Trigonal Sc2LiGa3 from first principles

This crystal was derived from Sc2CuGa3 (P3m1; itself a constructed crystal) by replacing Cu by Au, then replacing Au by Li.

Our DFT code relaxed the cell in r2SCAN, with our DFT code's soft PAW datasets, plane waves to 500 eV, Gaussian smearing of 0.1 eV. A copy was also relaxed with the hybrid HISS (our DFT code), PBEsol (our DFT code) and the machine-learned potential PET-MAD-S 1.6.

Computing times, on virtual CPUs of a shared AMD EPYC server
Method | k-points | One run
r2SCAN (our DFT code) | 11×11×6 | 57 s on 1 CPU
PBEsol (our DFT code) | 11×11×6 | 34 s on 1 CPU
r2SCAN+SOC (our DFT code) | 11×11×6 | 82 s on 2 CPUs
HISS (our DFT code) | 9×9×5 | 69 s on 4 CPUs
PET-MAD-S 1.6 | n/a | under 1 s on 1 CPU
One run is the wall time to compute the 6-atom cell from scratch, at fixed geometry with those k-points, plus any analysis of its bands, orbitals and charges, which differs between methods.

HISS tends to make a metal's bands too wide and its moments too large, so a GGA is often nearer to measurement. HISS is a doubly range-separated hybrid on PBE, with exact exchange only at middle range. The density of states is a broadened average over interpolated bands, and can be 20% or more from the value at the Fermi level itself.

The crystal is trigonal (P3m1). Its primitive cell in fractional coordinates:
a, b, c = 4.291, 4.291, 6.696 Å; α, β, γ = 90°, 90°, 120°
Sc 0 0 0.9973
Sc 0 0 0.4738
Li 0.3333 0.6667 0.2058
Ga 0.3333 0.6667 0.7846
Ga 0.6667 0.3333 0.257
Ga 0.6667 0.3333 0.6784

Property | r2SCAN | HISS | PBEsol | PET-MAD-S 1.6
Formation energy (eV/atom) | −0.553 | n/a | −0.520 | −0.556
Volume per atom (Å³) | 17.79 | 17.77 | 17.34 | 17.79
Bulk modulus (GPa) | n/a | n/a | 75 | 68
Density of states at E_F (states/eV per atom) | 0.24 | 0.17 | 0.34 | n/a
Shear modulus (GPa) | n/a | n/a | 56 | 52
Debye temperature from elasticity (K) | n/a | n/a | 429 | 416
Highest phonon at Γ (cm⁻¹) | 490 | n/a | 492 | 481

It has no band gap in r2SCAN, and the states at the Fermi level are mainly Sc d and Ga p. It has none in HISS either. OFR2 in the program VASP has no result, as its relaxation didn't settle in 14 steps.

At 0 K, r2SCAN finds no imaginary vibration at the zone centre.